Relaxed point defects in NaMnO2 (C2/m)

Each is one defect in a periodic cell, named by the atoms that it adds and removes. Nearby atoms may have rearranged, and its site needn't be the most stable one. Unless it was free, the lattice is the bulk crystal's, which may come from another functional.

One O vacancy (Mn20Na20O39), relaxed in r2SCAN+U:
79
Lattice="5.1147 -7.1681 -5.3071 -5.6679 -8.5979 0.0165 -20.4134 -17.1841 -5.2572" pbc="T T T"
Na -17.511 -28.583 -10.084
Na -14.678 -24.25 -10.08
O -22.215 -29.875 -8.55
O -16.537 -27.211 -8.563
O -19.341 -28.557 -8.501
O -19.325 -25.682 -8.512
O -13.648 -25.682 -8.534
O -16.52 -24.262 -8.532
O -13.655 -22.836 -8.523
O -10.827 -21.413 -8.524
Mn -12.88 -24.265 -7.494
Mn -15.826 -22.797 -7.454
Mn -10.123 -17.107 -7.49
Mn -21.456 -25.673 -7.416
Mn -18.598 -24.251 -7.439
Mn -10.12 -22.826 -7.437
Mn -18.617 -21.374 -7.439
Mn -12.994 -21.392 -7.411
Mn -10.137 -19.959 -7.446
Mn -15.796 -19.948 -7.433
Mn -12.937 -18.526 -7.448
Mn -7.313 -18.531 -7.439
O -6.581 -19.964 -6.366
O -3.752 -15.673 -6.362
O -3.752 -12.804 -6.367
O -23.623 -25.677 -6.325
O -20.777 -24.241 -6.319
O -17.922 -22.817 -6.33
O -20.775 -21.382 -6.332
O -15.057 -21.37 -6.3
O -12.256 -19.966 -6.34
O -17.951 -19.943 -6.332
O -15.102 -18.508 -6.334
O -9.384 -18.534 -6.333
O -12.252 -17.089 -6.341
O -6.625 -17.086 -6.349
O -6.628 -14.253 -6.344
Na -19.786 -19.958 -4.778
Na -14.091 -19.93 -4.785
Na -16.937 -18.527 -4.799
Na -11.252 -18.528 -4.799
Na -14.117 -17.084 -4.793
Na -8.384 -17.145 -4.754
Na -5.578 -15.666 -4.797
Na -16.947 -15.648 -4.796
Na -14.117 -14.206 -4.792
Na -8.387 -14.153 -4.754
Na -2.749 -14.222 -4.797
Na -11.253 -12.773 -4.803
Na -5.578 -12.795 -4.806
Na 0.062 -12.796 -4.805
Na -2.768 -11.351 -4.815
Na 0.083 -9.939 -4.808
Na 2.92 -8.521 -4.817
Na -11.378 -15.653 -4.736
O -10.251 -14.229 -3.268
O -4.582 -8.482 -3.281
O -1.753 -7.051 -3.266
O 1.085 -5.626 -3.258
O -15.98 -17.094 -3.203
O -13.132 -15.655 -3.218
O -13.099 -12.789 -3.237
O -7.414 -12.781 -3.24
O -10.262 -11.352 -3.237
O -4.61 -11.349 -3.241
O -7.446 -9.916 -3.237
O -1.747 -9.906 -3.242
Mn -6.716 -11.359 -2.154
Mn -3.898 -9.923 -2.16
Mn -3.897 -7.061 -2.169
Mn -1.044 -5.626 -2.169
Mn -12.422 -14.221 -2.13
Mn -9.577 -12.796 -2.148
Mn -9.552 -9.939 -2.149
Mn -6.751 -8.493 -2.141
O -8.879 -11.372 -1.051
O -6.03 -9.925 -1.063
O -6.037 -7.061 -1.069
O -3.214 -5.634 -1.073
